Relaxed structures: HfNBr on BiOBr

In the stack, the two sheets are strained by up to about 3% to share a cell.

The stack (Bi22Br54Hf32N32O22), relaxed in r2SCAN+rVV10:
162
Lattice="12.6636 0 0 -3.8503 13.7044 0 0 0 29.7658" pbc="T T F"
Br 4.43 0.623 7.05
Br 9.486 3.114 7.049
Br -1.925 6.852 7.049
Br 3.132 9.343 7.05
Br -0.672 10.59 7.049
Br 8.187 11.836 7.05
Br 4.383 13.083 7.05
Br 0.627 1.869 7.05
Br 5.682 4.361 7.05
Br 1.879 5.606 7.051
Br 6.935 8.097 7.05
Bi 10.762 0.624 8.621
Bi 6.959 1.867 8.621
Bi 3.155 3.114 8.62
Bi -0.65 4.36 8.619
Bi 8.209 5.607 8.62
Bi 4.406 6.853 8.621
Bi 0.603 8.099 8.621
Bi 9.464 9.345 8.621
Bi 5.66 10.59 8.62
Bi 1.855 11.837 8.621
Bi -1.948 13.081 8.621
O 0 0 9.842
O 8.86 1.246 9.843
O 5.056 2.493 9.842
O 1.253 3.738 9.842
O 10.114 4.983 9.842
O 6.31 6.229 9.841
O 2.506 7.475 9.841
O -1.299 8.721 9.84
O 7.56 9.967 9.841
O 3.757 11.212 9.841
O -0.047 12.459 9.842
O 6.331 0 9.858
O 2.529 1.247 9.859
O 11.388 2.494 9.858
O 7.585 3.737 9.859
O 3.781 4.982 9.858
O -0.023 6.228 9.858
O 8.838 7.474 9.857
O 5.035 8.722 9.857
O 1.23 9.968 9.856
O -2.574 11.212 9.856
O 6.283 12.459 9.857
Bi 4.432 0.623 11.081
Bi 0.629 1.869 11.079
Bi 9.487 3.115 11.079
Bi 5.682 4.359 11.077
Bi 1.877 5.604 11.077
Bi 10.737 6.851 11.076
Bi 6.933 8.099 11.077
Bi 3.13 9.348 11.078
Bi -0.673 10.592 11.08
Bi 8.188 11.836 11.08
Bi 4.386 13.08 11.081
Br 10.756 0.615 12.649
Br 8.224 5.603 12.646
Br 4.421 6.854 12.635
Br 0.609 8.107 12.632
Br 9.462 9.356 12.64
Br 6.949 1.864 12.65
Br 3.148 3.112 12.656
Br -0.647 4.358 12.655
Br 5.655 10.598 12.651
Br 1.852 11.834 12.656
Br -1.951 13.075 12.652
Br 2.264 0.75 16.19
Br 11.524 1.607 16.192
Br 8.12 2.462 16.191
Br 4.712 3.318 16.187
Br 1.301 4.173 16.185
Br 10.551 5.031 16.188
Br 7.141 5.886 16.198
Br 3.735 6.74 16.205
Br 0.333 7.591 16.208
Br 9.594 8.446 16.2
Br 6.19 9.303 16.19
Br 2.782 10.163 16.18
Br -0.626 11.021 16.175
Br 8.63 11.88 16.175
Br 5.224 12.738 16.179
Br 1.817 13.597 16.184
Hf 7.617 0.456 18.181
Hf 4.21 1.312 18.182
Hf 0.804 2.169 18.183
Hf 10.061 3.025 18.184
Hf 6.654 3.882 18.185
Hf 3.247 4.739 18.186
Hf -0.159 5.595 18.186
Hf 9.098 6.451 18.187
Hf 5.691 7.307 18.188
Hf 2.284 8.163 18.188
Hf -1.122 9.019 18.186
Hf 8.135 9.876 18.183
Hf 4.729 10.733 18.181
Hf 1.323 11.591 18.179
Hf -2.084 12.447 18.179
Hf 7.173 13.304 18.18
N 0.315 0.178 18.635
N 9.572 1.034 18.636
N 6.166 1.892 18.636
N 2.76 2.749 18.637
N -0.647 3.606 18.637
N 8.609 4.462 18.639
N 5.202 5.317 18.64
N 1.795 6.173 18.643
N -1.611 7.03 18.642
N 7.646 7.888 18.641
N 4.24 8.746 18.638
N 0.834 9.603 18.637
N -2.573 10.459 18.634
N 6.684 11.314 18.633
N 3.278 12.17 18.633
N -0.129 13.026 18.634
N 7.612 0.446 20.366
N 4.205 1.302 20.366
N 0.799 2.159 20.367
N 10.056 3.015 20.368
N 6.65 3.872 20.369
N 3.243 4.728 20.37
N -0.164 5.585 20.37
N 9.092 6.442 20.37
N 5.686 7.299 20.37
N 2.28 8.156 20.369
N -1.126 9.013 20.368
N 8.131 9.87 20.367
N 4.725 10.726 20.366
N 1.318 11.583 20.366
N -2.088 12.438 20.365
N 7.168 13.294 20.366
Hf 0.31 0.17 20.82
Hf 9.567 1.026 20.821
Hf 6.161 1.882 20.821
Hf 2.754 2.739 20.821
Hf -0.652 3.596 20.821
Hf 8.605 4.452 20.822
Hf 5.198 5.309 20.823
Hf 1.791 6.165 20.823
Hf -1.615 7.022 20.823
Hf 7.642 7.879 20.822
Hf 4.235 8.737 20.822
Hf 0.829 9.593 20.821
Hf -2.578 10.45 20.82
Hf 6.68 11.306 20.82
Hf 3.273 12.162 20.82
Hf -0.133 13.018 20.82
Br 2.258 0.736 22.814
Br 11.515 1.592 22.813
Br 8.108 2.449 22.814
Br 4.702 3.305 22.813
Br 1.295 4.162 22.815
Br 10.552 5.018 22.814
Br 7.145 5.876 22.815
Br 3.739 6.732 22.814
Br 0.332 7.59 22.815
Br 9.59 8.446 22.813
Br 6.183 9.303 22.814
Br 2.777 10.159 22.813
Br -0.63 11.016 22.814
Br 8.628 11.871 22.812
Br 5.221 12.728 22.814
Br 1.814 13.583 22.813
